Relaxed point defects in SnSe (Pnma)

Each is one defect in a periodic cell, named by the atoms that it adds and removes. Nearby atoms may have rearranged, and its site needn't be the most stable one. Unless it was free, the lattice is the bulk crystal's, which may come from another functional.

One interstitial H atom (HSe24Sn24, charge +1), loosely relaxed in HSE06:
49
Lattice="0 -4.1212 -9.1532 0 -8.2425 9.1532 -11.5271 0 -4.5766" pbc="T T T"
Se -9.859 -5.165 -11.344
Sn -7.181 -5.111 -10.815
Se -4.06 -5.196 -9.214
Se -7.46 -3.039 -9.023
Sn -10.183 -7.228 -8.575
Sn -10.185 -3.092 -8.585
Sn -4.368 -3.153 -7.389
Se -1.64 -3.069 -6.865
Se -9.801 -9.31 -6.814
Se -9.834 -5.15 -6.779
Sn -7.101 -9.141 -6.355
Sn -7.115 -5.077 -6.296
Sn -1.349 -5.142 -5.061
Se -4.075 -9.296 -4.735
Se -4.06 -5.204 -4.639
Se -7.42 -7.151 -4.477
Se -7.44 -3.024 -4.487
Sn -10.12 -7.217 -4.056
Sn -10.145 -3.104 -4.057
Sn -10.206 -11.347 -3.951
Sn -4.362 -7.29 -2.841
Sn -4.376 -3.163 -2.814
Se -1.652 -7.227 -2.305
Se -1.662 -3.077 -2.312
Se -9.816 -9.259 -2.191
Se -9.839 -5.149 -2.229
Sn -7.115 -5.051 -1.781
Sn -7.115 -9.225 -1.708
Sn -1.342 -5.141 -0.511
Sn -1.357 -9.166 -0.381
Sn -1.383 -1.117 -0.383
Se -4.05 -9.345 -0.08
Se -4.056 -5.203 -0.09
Se -7.34 -7.146 0.051
Se -7.451 -3.045 0.102
Sn -10.005 -7.211 0.41
Sn -4.392 -7.278 1.714
Sn -4.39 -3.157 1.739
Se -1.672 -7.223 2.216
Se -9.835 -9.224 2.325
Se -1.667 -3.093 2.257
Sn -7.134 -9.262 2.782
Sn -1.353 -5.159 4.043
Sn -1.393 -9.223 4.097
Se -4.113 -9.373 4.443
Se -7.417 -7.149 4.588
Sn -4.939 -7.272 5.974
H -0.293 -7.212 6.828
Se -1.773 -7.21 7.003

One interstitial H atom (HSe24Sn24, atomic moments summing to 0.4 μB), loosely relaxed in HSE06:
49
Lattice="0 -4.1212 -9.1532 0 -8.2425 9.1532 -11.5271 0 -4.5766" pbc="T T T"
Se -9.886 -5.137 -11.375
Sn -7.191 -5.12 -10.868
Se -4.079 -5.174 -9.213
Se -7.458 -3.053 -9.049
Sn -10.17 -7.21 -8.593
Sn -10.186 -3.069 -8.615
Sn -4.395 -7.254 -7.404
Sn -4.39 -3.128 -7.358
Se -1.654 -3.082 -6.854
Se -9.801 -9.288 -6.818
Se -9.85 -5.132 -6.789
Sn -7.125 -5.088 -6.307
Sn -1.357 -5.138 -5.031
Se -4.086 -9.289 -4.716
Se -4.078 -5.186 -4.631
Se -7.414 -7.165 -4.481
Se -7.438 -3.026 -4.491
Sn -10.119 -7.21 -4.07
Sn -10.144 -3.08 -4.072
Sn -10.215 -11.328 -4.015
Sn -4.366 -7.272 -2.825
Sn -4.391 -3.127 -2.802
Se -1.645 -7.233 -2.308
Se -1.676 -3.086 -2.304
Se -9.822 -9.247 -2.203
Se -9.837 -5.135 -2.233
Sn -7.115 -5.072 -1.774
Sn -7.116 -9.238 -1.743
Sn -1.352 -5.149 -0.501
Sn -1.341 -9.183 -0.384
Sn -1.392 -1.125 -0.349
Se -4.043 -9.339 -0.074
Se -4.065 -5.193 -0.081
Se -7.338 -7.168 0.063
Se -7.445 -3.046 0.096
Sn -10.019 -7.191 0.383
Sn -4.385 -7.273 1.737
Se -1.653 -7.234 2.236
Se -9.823 -9.206 2.308
Se -1.67 -3.091 2.257
Sn -7.105 -9.255 2.76
Sn -7.101 -5.067 2.798
Sn -1.365 -9.245 4.116
Sn -1.37 -5.168 4.061
Se -4.107 -9.337 4.458
Se -7.404 -7.179 4.609
Sn -4.892 -7.267 6.059
H -0.269 -7.354 6.831
Se -1.755 -7.226 6.989

One interstitial H atom (HSe24Sn24, charge -1), loosely relaxed in HSE06:
49
Lattice="0 -4.1212 -9.1532 0 -8.2425 9.1532 -11.5271 0 -4.5766" pbc="T T T"
Se -9.917 -5.089 -11.416
Sn -7.217 -4.976 -10.886
Se -4.123 -5.236 -9.307
Se -7.528 -2.925 -9.077
Sn -10.236 -3.01 -8.654
Sn -10.238 -7.141 -8.619
Sn -4.452 -3.155 -7.419
Se -1.715 -3.172 -7.037
Se -9.915 -5.057 -6.835
Se -9.919 -9.131 -6.746
Sn -7.196 -5.052 -6.306
Sn -1.392 -5.172 -5.174
Se -4.11 -9.403 -4.689
Se -4.119 -5.259 -4.747
Se -7.497 -7.084 -4.48
Se -7.512 -2.972 -4.513
Sn -10.221 -11.283 -4.111
Sn -10.201 -7.165 -4.044
Sn -10.222 -3.069 -4.04
Sn -4.445 -3.155 -2.993
Sn -4.416 -7.326 -2.9
H -5.89 -10.354 -2.363
Se -1.707 -7.222 -2.384
Se -1.726 -3.1 -2.446
Se -9.924 -9.262 -2.288
Se -9.904 -5.087 -2.192
Sn -7.143 -9.05 -1.728
Sn -7.192 -5.044 -1.645
Sn -1.397 -5.126 -0.602
Sn -1.408 -1.036 -0.585
Sn -1.391 -9.27 -0.543
Se -4.12 -9.344 -0.133
Se -4.112 -5.223 -0.134
Se -7.511 -2.929 0.101
Se -7.502 -6.944 0.334
Sn -10.249 -7.098 0.61
Sn -4.42 -7.311 1.695
Sn -4.43 -3.152 1.675
Se -1.696 -7.221 2.167
Se -1.712 -3.142 2.202
Se -9.932 -9.223 2.341
Sn -7.206 -9.144 2.787
Sn -7.182 -5.056 2.759
Sn -1.392 -9.332 3.914
Sn -1.407 -5.188 4.022
Se -4.138 -9.459 4.204
Se -7.514 -7.122 4.596
Sn -4.436 -7.411 6.274
Se -1.632 -7.189 6.799
